Relaxed point defects in SrKSiTe3 (Cmcm)

Each is one defect in a periodic cell, named by the atoms that it adds and removes. Nearby atoms may have rearranged, and its site needn't be the most stable one. Unless it was free, the lattice is the bulk crystal's, which may come from another functional.

One interstitial K atom (K13Si12Sr12Te36, charge +1), relaxed in r2SCAN:
73
Lattice="-13.4234 0 0 -6.7117 11.7866 0 0 0 -17.8654" pbc="T T T"
Si -6.711 3.92 -16.697
Si -13.421 7.87 -16.68
Si -6.712 11.774 -16.682
Te -11.355 1.215 -15.874
Te -2.073 1.214 -15.877
Te -6.706 1.528 -15.881
Te -8.778 5.129 -15.902
Te -4.648 5.128 -15.898
Te -13.415 5.467 -15.852
Te -15.491 9.069 -15.905
Te -11.355 9.069 -15.896
Te -6.702 9.405 -15.834
K -8.949 2.577 -13.399
K -4.459 2.571 -13.4
K -13.425 2.757 -13.4
K -15.859 6.573 -13.399
K -10.97 6.563 -13.399
K -17.697 10.384 -13.399
K -9.13 10.383 -13.399
Te -13.418 5.47 -10.956
Te -6.701 9.404 -10.966
Te -11.354 1.213 -10.93
Te -2.073 1.212 -10.926
Te -6.706 1.532 -10.919
Te -8.777 5.133 -10.901
Te -4.645 5.131 -10.906
Te -15.49 9.07 -10.897
Te -11.354 9.069 -10.904
Si -6.71 3.925 -10.105
Si -13.421 7.87 -10.122
Si -6.711 11.774 -10.12
Sr -15.663 3.941 -8.915
Sr -11.18 3.933 -8.91
Sr -4.486 7.846 -8.93
Sr -8.932 7.856 -8.934
Sr -15.64 11.784 -8.926
Sr -11.206 11.774 -8.921
Si -13.424 0.007 -7.767
Si -6.711 3.922 -7.755
Si -13.423 7.845 -7.767
Te -8.772 2.706 -6.966
Te -4.646 2.707 -6.973
Te -15.488 6.647 -6.971
Te -11.354 6.648 -6.974
Te -18.07 10.582 -6.992
Te -8.772 10.579 -6.987
Te -13.429 2.385 -6.941
Te -6.715 6.303 -6.927
Te -13.43 10.228 -6.939
K -11.051 1.342 -4.471
K -2.388 1.346 -4.47
K -9.096 5.273 -4.468
K -4.34 5.264 -4.47
K -15.805 9.212 -4.468
K -11.057 9.207 -4.471
Te -13.43 2.38 -1.997
Te -8.771 2.704 -1.969
Te -4.645 2.705 -1.961
Te -6.716 6.303 -2.007
Te -15.487 6.647 -1.962
Te -11.354 6.646 -1.959
Te -13.428 10.227 -1.996
Te -18.069 10.58 -1.94
Te -8.773 10.575 -1.948
Si -0.001 0.003 -1.17
Si -6.711 3.921 -1.181
Si -13.422 7.845 -1.169
Sr -15.663 3.94 -0.022
Sr -11.18 3.929 -0.03
Sr -4.488 7.844 -0.004
Sr -8.933 7.854 0.001
Sr -15.639 11.783 -0.009
Sr -11.205 11.773 -0.014

One interstitial Sr atom (K12Si12Sr13Te36, charge +2), loosely relaxed in r2SCAN:
73
Lattice="-13.4234 0 0 -6.7117 11.7866 0 0 0 -17.8654" pbc="T T T"
Sr -15.637 11.78 -17.821
Sr -11.21 11.769 -17.821
Si -6.71 3.919 -16.695
Si -13.425 0.007 -16.625
Si -13.42 7.849 -16.637
Te -6.707 1.528 -15.867
Te -8.772 5.135 -15.899
Te -4.651 5.13 -15.891
Te -15.497 9.037 -15.88
Te -11.347 9.033 -15.864
Te -11.38 1.271 -15.757
Te -2.047 1.27 -15.754
Te -13.416 5.413 -15.801
Te -6.704 9.425 -15.805
K -8.871 2.619 -13.4
K -4.537 2.61 -13.4
Sr -13.425 2.723 -13.401
K -15.926 6.571 -13.4
K -10.903 6.561 -13.4
K -17.664 10.342 -13.4
K -9.162 10.343 -13.4
Te -11.38 1.273 -11.047
Te -2.047 1.27 -11.049
Te -13.417 5.414 -11.002
Te -6.704 9.426 -10.997
Te -6.708 1.531 -10.933
Te -8.77 5.138 -10.903
Te -4.65 5.135 -10.91
Te -15.497 9.039 -10.921
Te -11.345 9.033 -10.936
Si -13.424 0.009 -10.177
Si -13.42 7.85 -10.164
Si -6.709 3.922 -10.106
Sr -15.637 11.781 -8.98
Sr -11.212 11.77 -8.982
Sr -11.162 3.945 -8.91
Sr -2.256 3.953 -8.914
Sr -4.5 7.843 -8.934
Sr -8.92 7.853 -8.935
Si -13.422 0.052 -7.816
Si -6.709 3.909 -7.759
Si -13.425 7.81 -7.803
Te -18.073 10.614 -7.062
Te -8.77 10.619 -7.059
Te -13.428 2.413 -6.967
Te -8.77 2.675 -6.995
Te -4.647 2.673 -7
Te -15.496 6.646 -6.982
Te -11.35 6.644 -6.992
Te -13.425 10.209 -7.022
Te -6.713 6.289 -6.926
K -11.062 1.343 -4.468
K -2.378 1.349 -4.469
K -9.097 5.245 -4.468
K -4.338 5.236 -4.468
K -15.788 9.224 -4.469
K -11.077 9.22 -4.469
Te -13.427 2.412 -1.967
Te -6.713 6.288 -2.009
Te -15.496 6.646 -1.95
Te -8.77 2.672 -1.942
Te -4.647 2.672 -1.934
Te -11.35 6.645 -1.945
Te -13.428 10.21 -1.914
Te -18.073 10.615 -1.873
Te -8.77 10.616 -1.878
Si -6.711 3.908 -1.177
Si -13.423 0.05 -1.12
Si -13.425 7.811 -1.133
Sr -11.161 3.944 -0.029
Sr -2.257 3.952 -0.021
Sr -4.501 7.841 -0.001
Sr -8.921 7.852 0

One interstitial Sr atom (K12Si12Sr13Te36, charge +1, atomic moments summing to 0.4 μB), relaxed in r2SCAN:
73
Lattice="-13.4234 0 0 -6.7117 11.7866 0 0 0 -17.8654" pbc="T T T"
Sr -15.666 3.95 -17.851
Sr -11.171 3.94 -17.86
Sr -8.929 7.856 -17.86
Sr -4.495 7.854 -17.85
Sr -15.644 11.778 -17.799
Sr -11.209 11.766 -17.799
Si -6.707 3.93 -16.686
Si -13.423 0.005 -16.615
Si -13.425 7.845 -16.558
Te -6.706 1.54 -15.855
Te -8.769 5.145 -15.891
Te -4.649 5.143 -15.88
Te -15.537 9.078 -15.874
Te -11.309 9.057 -15.866
Te -13.406 5.321 -15.772
Te -6.712 9.416 -15.813
Te -11.369 1.258 -15.748
Te -2.05 1.26 -15.746
K -8.89 2.621 -13.399
K -4.516 2.617 -13.399
Sr -13.412 2.756 -13.397
K -15.871 6.593 -13.397
K -10.935 6.575 -13.397
K -17.677 10.343 -13.399
K -9.16 10.341 -13.399
Te -11.366 1.253 -11.054
Te -2.052 1.255 -11.053
Te -13.406 5.311 -11.038
Te -6.714 9.417 -10.988
Te -6.706 1.543 -10.946
Te -8.767 5.147 -10.914
Te -4.648 5.145 -10.922
Te -15.541 9.084 -10.926
Te -11.309 9.058 -10.93
Si -13.422 0.005 -10.185
Si -13.428 7.844 -10.249
Si -6.706 3.932 -10.116
Sr -15.664 3.95 -8.954
Sr -4.495 7.856 -8.951
Sr -15.643 11.778 -9.001
Sr -11.211 11.765 -9
Sr -11.172 3.941 -8.947
Sr -8.931 7.855 -8.939
Si -13.429 7.818 -7.873
Si -13.425 0.045 -7.821
Si -6.708 3.911 -7.767
Te -18.072 10.62 -7.053
Te -8.778 10.62 -7.052
Te -13.425 2.412 -6.976
Te -8.775 2.678 -7.009
Te -4.639 2.678 -7.016
Te -15.494 6.644 -7.019
Te -11.365 6.641 -7.017
Te -13.431 10.207 -7.04
Te -6.71 6.291 -6.929
K -11.063 1.346 -4.469
K -2.375 1.348 -4.47
K -9.107 5.243 -4.469
K -4.323 5.234 -4.469
K -15.758 9.203 -4.469
K -11.115 9.204 -4.47
Te -13.427 2.41 -1.958
Te -6.712 6.29 -2.006
Te -8.772 2.677 -1.928
Te -4.639 2.676 -1.92
Te -15.492 6.645 -1.917
Te -11.362 6.643 -1.919
Te -13.431 10.208 -1.892
Te -18.072 10.617 -1.882
Te -8.779 10.618 -1.885
Si -6.708 3.91 -1.169
Si -13.426 0.043 -1.114
Si -13.427 7.818 -1.066

One interstitial Si atom (K12Si13Sr12Te36, charge +2), relaxed in r2SCAN:
73
Lattice="-13.4234 0 0 -6.7117 11.7866 0 0 0 -17.8654" pbc="T T T"
Sr -8.934 0.004 -17.784
Sr -15.683 3.996 -17.842
Sr -11.177 3.986 -17.804
Sr -11.273 11.777 -17.759
Si -6.724 3.966 -16.669
Si -13.444 7.836 -16.672
Si -20.12 11.77 -16.589
Te -8.761 5.222 -15.883
Te -4.659 5.167 -15.874
Te -15.505 9.049 -15.891
Te -11.361 9.015 -15.892
Te -6.745 1.578 -15.821
Te -13.443 5.45 -15.817
Te -6.742 9.393 -15.825
Te -11.456 1.249 -15.566
Te -1.894 1.301 -15.501
Si -13.469 2.171 -13.427
K -8.949 2.728 -13.398
K -4.53 2.679 -13.397
K -15.811 6.492 -13.396
K -11.061 6.472 -13.398
K -17.677 10.208 -13.395
K -9.191 10.208 -13.397
Te -1.889 1.302 -11.308
Te -11.439 1.258 -11.221
Te -6.744 1.583 -10.978
Te -13.438 5.452 -10.983
Te -6.733 9.401 -10.974
Te -8.757 5.228 -10.917
Te -4.658 5.172 -10.926
Te -11.359 9.019 -10.908
Te -15.5 9.05 -10.905
Si -20.11 11.782 -10.217
Si -6.722 3.97 -10.129
Si -13.439 7.836 -10.126
Sr -8.937 0.01 -9.017
Sr -15.677 3.991 -8.966
Sr -11.171 3.99 -8.993
Sr -11.269 11.782 -9.043
Sr -8.945 7.877 -8.88
Sr -4.501 7.852 -8.924
Si -13.444 0.102 -7.858
Si -6.724 3.924 -7.784
Si -13.444 7.841 -7.775
Te -4.651 2.675 -7.059
Te -18.103 10.661 -7.093
Te -8.817 10.71 -7.102
Te -13.419 2.463 -7.023
Te -8.8 2.699 -7.039
Te -11.379 6.646 -6.971
Te -15.514 6.653 -6.971
Te -13.447 10.248 -7.002
Te -6.714 6.292 -6.912
K -11.073 1.384 -4.468
K -2.375 1.413 -4.471
K -9.114 5.235 -4.468
K -4.35 5.21 -4.469
K -15.81 9.236 -4.472
K -11.105 9.241 -4.469
Te -6.716 6.289 -2.02
Te -11.386 6.638 -1.962
Te -15.52 6.659 -1.966
Te -13.424 2.458 -1.909
Te -8.806 2.697 -1.889
Te -4.657 2.67 -1.878
Te -13.446 10.244 -1.934
Te -18.103 10.658 -1.84
Te -8.82 10.707 -1.835
Si -13.448 7.838 -1.158
Si -13.447 0.096 -1.081
Si -6.727 3.921 -1.149
Sr -8.952 7.871 -0.055
Sr -4.506 7.851 -0.006

One interstitial Si atom (K12Si13Sr12Te36, charge +4), loosely relaxed in r2SCAN:
73
Lattice="-13.4234 0 0 -6.7117 11.7866 0 0 0 -17.8654" pbc="T T T"
Sr -4.539 7.823 -17.83
Sr -11.137 11.697 -17.831
Si -5.853 3.362 -17.206
Si -11.183 6.519 -16.699
Si -6.736 11.716 -16.726
Si -13.804 7.985 -16.647
Te -9.121 5.404 -16.096
Te -11.317 0.992 -15.861
Te -2.035 1.208 -15.915
Te -6.676 1.421 -15.905
Te -4.539 5.022 -15.934
Te -13.389 5.55 -15.807
Te -11.514 8.888 -15.827
Te -6.812 9.351 -15.834
Te -15.719 9.165 -15.738
K -4.303 2.543 -13.228
K -9.11 2.569 -13.235
K -9.006 10.544 -13.203
K -15.893 6.551 -13.084
K -17.832 10.46 -13.137
K -10.93 6.484 -13.008
Te -11.374 1.283 -10.887
Te -2.048 1.291 -10.867
Te -6.717 1.534 -10.938
Te -8.732 5.15 -10.854
Te -4.648 5.126 -10.871
Te -13.427 5.51 -10.894
Te -15.466 9.137 -10.882
Te -11.364 9.137 -10.903
Te -6.731 9.431 -10.889
Si -13.422 0.048 -10.099
Si -6.693 3.901 -10.076
Si -13.413 7.909 -10.093
Sr -8.966 0.038 -8.928
Sr -4.474 0.044 -8.928
Sr -15.65 3.96 -8.879
Sr -11.179 3.964 -8.895
Sr -17.901 7.871 -8.945
Sr -8.953 7.895 -8.913
Si -13.407 0.044 -7.756
Si -6.715 3.932 -7.728
Si -13.418 7.926 -7.74
Te -6.713 6.335 -6.952
Te -15.47 6.698 -6.965
Te -18.088 10.559 -6.994
Te -8.756 10.612 -6.988
Te -13.397 2.429 -6.921
Te -8.769 2.708 -6.944
Te -4.664 2.714 -6.914
Te -11.376 6.69 -6.919
Te -13.437 10.314 -6.931
K -2.354 1.406 -4.676
K -9.078 5.277 -4.683
K -4.289 5.359 -4.712
K -11 9.365 -4.719
K -11.071 1.283 -4.647
K -15.845 9.273 -4.641
Te -6.658 6.316 -2.172
Te -13.438 2.332 -2.106
Te -8.839 2.674 -2.104
Te -8.866 10.722 -2.108
Te -15.58 6.627 -1.995
Te -13.376 10.194 -2.047
Te -18.142 10.464 -2.005
Te -4.759 2.673 -1.717
Te -11.477 6.576 -1.4
Si -6.986 4.047 -1.227
Si -6.729 11.75 -1.219
Si -13.677 7.923 -1.127
Sr -8.62 8.092 -0.321
Sr -11.217 3.421 -0.059
Sr -15.576 3.843 -0.089
Sr -15.672 11.703 -0.119

One interstitial Si atom (K12Si13Sr12Te36, charge -2), loosely relaxed in r2SCAN:
73
Lattice="-13.4234 0 0 -6.7117 11.7866 0 0 0 -17.8654" pbc="T T T"
Sr -11.284 11.714 -17.834
Sr -17.753 7.851 -17.749
Sr -11.434 4.034 -17.502
Si -6.685 3.966 -16.689
Si -13.512 7.769 -16.664
Si -6.725 11.686 -16.75
Si -13.989 5.536 -16.398
Te -11.291 0.947 -16.017
Te -2.071 1.172 -16.033
Te -4.494 5.033 -16.006
Te -6.796 1.563 -15.885
Te -8.705 5.234 -15.883
Te -11.355 8.957 -15.947
Te -6.786 9.311 -15.889
Te -15.411 9.38 -15.948
Te -12.803 4.332 -14.497
K -9.44 2.729 -13.571
K -15.44 6.571 -13.613
K -4.286 2.619 -13.512
K -17.744 10.339 -13.48
K -9.127 10.506 -13.506
K -10.761 6.712 -13.333
Te -6.71 1.581 -10.967
Te -11.366 1.206 -10.889
Te -2.087 1.231 -10.884
Te -4.628 5.164 -10.927
Te -15.483 9.094 -10.879
Te -6.737 9.424 -10.949
Te -8.769 5.143 -10.841
Te -13.365 5.557 -10.849
Te -11.357 9.157 -10.831
Si -0.019 0.018 -10.107
Si -6.677 3.948 -10.106
Si -13.413 7.919 -10.039
Sr -15.62 3.985 -8.956
Sr -4.485 7.873 -8.96
Sr -8.926 0.035 -8.944
Sr -4.493 0.055 -8.896
Sr -11.191 3.937 -8.906
Sr -8.949 7.887 -8.911
Si -0.008 0.01 -7.756
Si -6.686 3.963 -7.755
Si -13.429 7.922 -7.703
Te -4.602 2.78 -6.968
Te -15.503 6.689 -6.962
Te -18.065 10.591 -6.99
Te -13.425 2.389 -6.91
Te -8.747 2.753 -6.948
Te -6.697 6.347 -6.92
Te -11.364 6.675 -6.943
Te -13.432 10.307 -6.87
Te -8.781 10.595 -6.942
K -10.971 1.337 -4.417
K -2.364 1.367 -4.402
K -4.332 5.291 -4.406
K -9.078 5.394 -4.391
K -15.824 9.22 -4.444
K -11.078 9.175 -4.393
Te -4.861 2.574 -2.096
Te -15.526 6.702 -2.062
Te -13.427 10.271 -2.103
Te -13.323 2.316 -2.028
Te -6.617 6.356 -1.985
Te -11.414 6.591 -1.961
Te -18.121 10.44 -2.039
Te -8.843 10.578 -2.003
Te -8.979 2.959 -1.887
Si -6.777 3.958 -1.177
Si -13.451 7.875 -1.155
Si -6.717 11.713 -1.236
Sr -2.31 3.83 -0.274
Sr -8.938 0.077 -0.206
Sr -8.967 7.813 -0.079

One interstitial Si atom (K12Si13Sr12Te36, charge -4), relaxed in r2SCAN:
73
Lattice="-13.4234 0 0 -6.7117 11.7866 0 0 0 -17.8654" pbc="T T T"
Sr -8.805 8.058 -17.765
Sr -8.921 0.01 -17.729
Sr -3.939 0.116 -17.676
Si -6.67 3.968 -16.721
Si -13.317 7.951 -16.66
Si -7.568 10.952 -16.672
Te -8.759 5.143 -15.965
Te -4.634 5.239 -15.982
Te -6.596 1.585 -15.906
Te -13.291 5.559 -15.873
Te -6.324 8.844 -15.85
Te -15.489 8.991 -15.922
Te -11.199 1.394 -15.796
Te -11.287 9.196 -15.823
Te -2.161 2.102 -15.526
Si -13.549 0.573 -14.976
K -9.048 2.593 -13.379
K -15.825 6.371 -13.414
K -10.935 6.553 -13.384
K -4.552 2.689 -13.228
K -17.987 10.533 -13.238
K -8.848 10.537 -13.149
Te -13.423 5.444 -10.921
Te -11.409 9.059 -10.858
Te -11.108 1.299 -10.824
Te -2.403 1.427 -10.829
Te -6.797 1.551 -10.826
Te -8.841 5.124 -10.823
Te -4.73 5.186 -10.776
Te -15.543 8.989 -10.849
Te -6.677 8.958 -10.838
Si -6.749 11.75 -10.648
Si -13.456 7.818 -10.073
Si -6.776 3.936 -10.02
Sr -4.511 0.037 -8.936
Sr -11.225 3.847 -8.916
Sr -2.294 3.936 -8.917
Sr -8.948 7.855 -8.913
Sr -15.707 11.739 -8.893
Sr -4.535 7.851 -8.809
Si -6.757 11.763 -8.172
Si -6.784 3.912 -7.66
Si -13.437 7.822 -7.715
Te -13.496 2.323 -7.059
Te -8.797 10.601 -7.089
Te -18.162 10.61 -6.998
Te -8.828 2.667 -6.861
Te -4.707 2.72 -6.873
Te -15.497 6.638 -6.872
Te -11.379 6.59 -6.936
Te -13.422 10.219 -6.907
Te -6.798 6.285 -6.799
K -11.309 1.322 -4.462
K -2.339 1.329 -4.532
K -4.332 5.3 -4.455
K -11.028 9.191 -4.527
K -9.164 5.222 -4.413
K -15.779 9.406 -4.442
Te -8.743 10.45 -2.306
Te -6.742 6.302 -2.076
Te -15.257 6.756 -2.12
Te -8.717 2.648 -1.972
Te -4.543 2.775 -1.946
Te -11.207 6.711 -1.875
Te -13.244 10.389 -1.901
Te -17.999 10.622 -1.911
Te -13.511 2.212 -1.794
Si -6.669 3.93 -1.206
Si -13.255 7.99 -1.15
Si -6.823 11.524 -1.005
Sr -17.778 7.805 -0.226
Sr -11.158 3.883 0
Sr -15.564 4.148 -0.05

One interstitial Si atom (K12Si13Sr12Te36, charge +1, atomic moments summing to 0.3 μB), relaxed in r2SCAN:
73
Lattice="-13.4234 0 0 -6.7117 11.7866 0 0 0 -17.8654" pbc="T T T"
Sr -8.948 0.018 -17.806
Sr -4.526 0.01 -17.765
Sr -15.668 3.99 -17.848
Sr -11.193 3.982 -17.833
Si -6.727 3.963 -16.675
Si -13.439 7.857 -16.676
Si -6.714 11.78 -16.645
Te -8.774 5.208 -15.896
Te -4.659 5.166 -15.891
Te -11.362 9.047 -15.886
Te -15.504 9.072 -15.893
Te -6.728 9.4 -15.858
Te -6.746 1.581 -15.823
Te -13.439 5.478 -15.832
Te -11.416 1.249 -15.745
Te -1.998 1.269 -15.69
Si -13.505 1.527 -13.41
K -9.027 2.693 -13.398
K -4.46 2.662 -13.399
K -15.805 6.503 -13.399
K -11.063 6.483 -13.399
K -17.752 10.333 -13.399
K -9.119 10.292 -13.399
Te -11.409 1.253 -11.056
Te -1.995 1.273 -11.11
Te -6.742 1.587 -10.976
Te -13.437 5.48 -10.968
Te -8.771 5.213 -10.903
Te -4.656 5.172 -10.908
Te -11.359 9.048 -10.914
Te -15.502 9.072 -10.906
Te -6.724 9.406 -10.942
Si -13.421 0.001 -10.157
Si -6.724 3.968 -10.124
Si -13.436 7.859 -10.124
Sr -8.943 0.019 -8.995
Sr -4.521 0.013 -9.035
Sr -15.666 3.992 -8.953
Sr -11.189 3.984 -8.968
Sr -8.948 7.886 -8.895
Sr -4.495 7.866 -8.923
Si -13.438 0.076 -7.803
Si -6.72 3.934 -7.778
Si -13.435 7.878 -7.775
Te -13.43 2.452 -6.984
Te -8.793 2.715 -7.021
Te -4.649 2.693 -7.039
Te -15.5 6.68 -6.969
Te -11.377 6.665 -6.969
Te -13.433 10.278 -6.988
Te -18.088 10.639 -7.042
Te -8.811 10.679 -7.045
Te -6.717 6.305 -6.914
K -11.068 1.379 -4.467
K -2.389 1.403 -4.468
K -4.343 5.239 -4.468
K -9.116 5.257 -4.468
K -15.791 9.258 -4.469
K -11.092 9.252 -4.47
Te -13.433 2.447 -1.952
Te -6.719 6.302 -2.02
Te -15.504 6.679 -1.966
Te -11.379 6.665 -1.966
Te -8.797 2.714 -1.914
Te -4.653 2.691 -1.895
Te -13.436 10.276 -1.947
Te -18.09 10.634 -1.893
Te -8.817 10.677 -1.889
Si -6.723 3.932 -1.156
Si -13.438 7.876 -1.159
Si -13.442 0.071 -1.133
Sr -8.952 7.883 -0.04
Sr -4.498 7.862 -0.009

One interstitial Si atom (K12Si13Sr12Te36, charge +3, atomic moments summing to 0.5 μB), loosely relaxed in r2SCAN:
73
Lattice="-13.4234 0 0 -6.7117 11.7866 0 0 0 -17.8654" pbc="T T T"
Sr -4.507 7.825 -17.861
Sr -11.158 11.699 -17.846
Si -5.918 3.398 -17.197
Si -11.132 6.481 -16.683
Si -6.717 11.718 -16.722
Si -13.741 7.932 -16.597
Te -9.002 5.363 -16.095
Te -11.306 1.007 -15.865
Te -2.039 1.192 -15.925
Te -6.683 1.432 -15.906
Te -4.601 5.048 -15.93
Te -13.544 5.496 -15.754
Te -11.474 8.948 -15.831
Te -15.691 9.163 -15.777
Te -6.742 9.356 -15.826
K -9.098 2.615 -13.304
K -4.29 2.55 -13.273
K -9.017 10.507 -13.253
K -15.852 6.554 -13.159
K -17.808 10.447 -13.178
K -10.96 6.484 -13.099
Te -6.714 1.552 -10.951
Te -11.369 1.273 -10.894
Te -2.054 1.27 -10.872
Te -4.643 5.14 -10.886
Te -8.745 5.161 -10.862
Te -13.422 5.503 -10.895
Te -15.466 9.122 -10.875
Te -11.358 9.122 -10.894
Te -6.728 9.425 -10.895
Si -13.42 0.04 -10.104
Si -6.695 3.921 -10.092
Si -13.41 7.898 -10.09
Sr -8.957 0.036 -8.936
Sr -4.478 0.037 -8.93
Sr -15.651 3.957 -8.898
Sr -11.18 3.957 -8.906
Sr -17.903 7.87 -8.942
Sr -8.95 7.894 -8.911
Si -13.412 0.035 -7.759
Si -6.714 3.938 -7.741
Si -13.421 7.913 -7.739
Te -8.768 2.714 -6.957
Te -15.478 6.686 -6.966
Te -18.081 10.567 -6.994
Te -8.764 10.61 -6.977
Te -13.406 2.421 -6.931
Te -4.657 2.724 -6.932
Te -6.719 6.332 -6.943
Te -11.372 6.68 -6.933
Te -13.431 10.3 -6.926
K -11.01 9.309 -4.652
K -11.084 1.291 -4.618
K -2.368 1.41 -4.641
K -9.115 5.273 -4.635
K -4.306 5.348 -4.644
K -15.821 9.252 -4.591
Te -6.703 6.335 -2.159
Te -13.457 2.341 -2.093
Te -8.896 2.69 -2.079
Te -8.848 10.712 -2.106
Te -15.535 6.622 -1.994
Te -13.374 10.181 -2.032
Te -18.129 10.483 -2.022
Te -4.782 2.698 -1.722
Te -11.421 6.589 -1.498
Si -7.026 4.057 -1.23
Si -6.722 11.758 -1.218
Si -13.614 7.895 -1.08
Sr -8.653 8.11 -0.243
Sr -15.606 3.879 -0.053
Sr -15.667 11.709 -0.115
Sr -11.283 3.505 -0.003

One interstitial Si atom (K12Si13Sr12Te36, charge -1, atomic moments summing to 0.4 μB), relaxed in r2SCAN:
73
Lattice="-13.4234 0 0 -6.7117 11.7866 0 0 0 -17.8654" pbc="T T T"
Sr -17.847 7.859 -17.783
Sr -11.26 11.719 -17.826
Sr -11.371 3.945 -17.569
Si -6.694 3.938 -16.713
Si -13.488 7.852 -16.683
Si -6.729 11.698 -16.738
Si -13.954 5.579 -16.39
Te -11.279 0.939 -15.989
Te -2.063 1.202 -16.021
Te -4.544 5.047 -15.995
Te -6.79 1.549 -15.89
Te -8.705 5.206 -15.903
Te -11.338 8.967 -15.93
Te -15.456 9.278 -15.938
Te -6.809 9.323 -15.883
Te -12.785 4.402 -14.547
K -4.313 2.61 -13.473
K -9.334 2.701 -13.498
K -15.524 6.556 -13.508
K -9.108 10.538 -13.462
K -17.766 10.35 -13.426
K -10.717 6.734 -13.284
Te -6.714 1.583 -10.964
Te -11.362 1.213 -10.893
Te -2.077 1.245 -10.885
Te -4.624 5.168 -10.928
Te -15.477 9.1 -10.885
Te -6.739 9.427 -10.944
Te -8.762 5.153 -10.84
Te -13.358 5.557 -10.846
Te -11.355 9.167 -10.834
Si -0.014 0.024 -10.107
Si -6.675 3.952 -10.106
Si -13.408 7.925 -10.047
Sr -17.906 7.878 -8.957
Sr -8.927 0.037 -8.94
Sr -4.487 0.064 -8.897
Sr -11.182 3.936 -8.904
Sr -15.621 3.987 -8.948
Sr -8.947 7.893 -8.908
Si -13.428 0.019 -7.756
Si -6.682 3.966 -7.755
Si -13.424 7.922 -7.707
Te -4.603 2.778 -6.965
Te -15.496 6.693 -6.963
Te -18.065 10.595 -6.99
Te -13.42 2.399 -6.913
Te -8.739 2.751 -6.948
Te -6.697 6.351 -6.923
Te -11.362 6.672 -6.949
Te -13.427 10.306 -6.876
Te -8.776 10.599 -6.948
K -10.991 1.336 -4.46
K -15.826 9.228 -4.475
K -2.363 1.362 -4.45
K -4.328 5.289 -4.445
K -9.092 5.364 -4.43
K -11.055 9.165 -4.423
Te -4.856 2.56 -2.102
Te -13.401 10.259 -2.095
Te -13.34 2.327 -2.026
Te -6.642 6.326 -2.007
Te -15.552 6.721 -2.034
Te -18.125 10.46 -2.036
Te -8.839 10.587 -1.996
Te -8.968 2.912 -1.898
Te -11.446 6.567 -1.935
Si -6.774 3.934 -1.198
Si -13.466 7.892 -1.175
Si -6.721 11.723 -1.222
Sr -2.349 3.816 -0.293
Sr -8.937 0.043 -0.194
Sr -8.971 7.811 -0.089

One interstitial Te atom (K12Si12Sr12Te37, charge +2), loosely relaxed in r2SCAN:
73
Lattice="-13.4234 0 0 -6.7117 11.7866 0 0 0 -17.8654" pbc="T T T"
Sr -8.846 0.081 -17.803
Sr -11.11 3.907 -17.826
Si -13.355 0.009 -16.671
Si -6.598 3.923 -16.698
Si -13.291 7.85 -16.695
Te -11.299 1.221 -15.858
Te -2.009 1.195 -15.918
Te -4.548 5.146 -15.887
Te -8.675 5.153 -15.883
Te -11.262 9.066 -15.903
Te -6.652 9.392 -15.851
Te -6.562 1.557 -15.827
Te -13.429 5.493 -15.733
Te -15.388 8.97 -15.744
K -8.973 2.537 -13.409
K -4.032 2.697 -13.407
K -10.971 6.544 -13.408
K -6.495 6.683 -13.41
Te -14.687 7.164 -13.404
K -17.754 10.521 -13.41
K -9.093 10.534 -13.406
Te -13.43 5.496 -11.08
Te -15.386 8.975 -11.073
Te -11.292 1.225 -10.966
Te -6.561 1.56 -10.996
Te -6.651 9.397 -10.967
Te -1.998 1.203 -10.905
Te -8.675 5.159 -10.939
Te -4.548 5.152 -10.932
Te -11.257 9.071 -10.917
Si -13.346 0.014 -10.147
Si -6.599 3.927 -10.127
Si -13.286 7.856 -10.125
Sr -8.843 0.087 -9.014
Sr -11.108 3.911 -8.995
Sr -15.616 3.891 -8.938
Sr -17.87 7.83 -8.944
Sr -8.863 7.873 -8.906
Sr -11.109 11.78 -8.918
Si -13.328 -0.001 -7.799
Si -6.646 3.934 -7.779
Si -13.388 7.832 -7.781
Te -17.94 10.592 -7.074
Te -13.319 2.392 -6.991
Te -8.73 2.737 -7.026
Te -4.598 2.703 -6.981
Te -15.445 6.619 -7.025
Te -11.321 6.615 -7.033
Te -13.411 10.222 -7.002
Te -8.668 10.584 -6.969
Te -6.653 6.31 -6.933
K -10.972 1.322 -4.476
K -2.249 1.395 -4.479
K -4.293 5.248 -4.477
K -9.049 5.259 -4.477
K -15.796 9.179 -4.477
K -11.028 9.222 -4.476
Te -13.322 2.388 -1.959
Te -4.598 2.7 -1.976
Te -6.655 6.309 -2.019
Te -8.663 10.577 -1.986
Te -8.729 2.73 -1.928
Te -15.452 6.615 -1.928
Te -11.328 6.608 -1.919
Te -13.417 10.216 -1.949
Te -17.94 10.588 -1.877
Si -6.645 3.931 -1.179
Si -13.395 7.826 -1.173
Si -20.039 11.782 -1.153
Sr -15.617 3.887 -0.015
Sr -17.873 7.827 -0.007
Sr -8.868 7.869 -0.047
Sr -11.113 11.773 -0.043
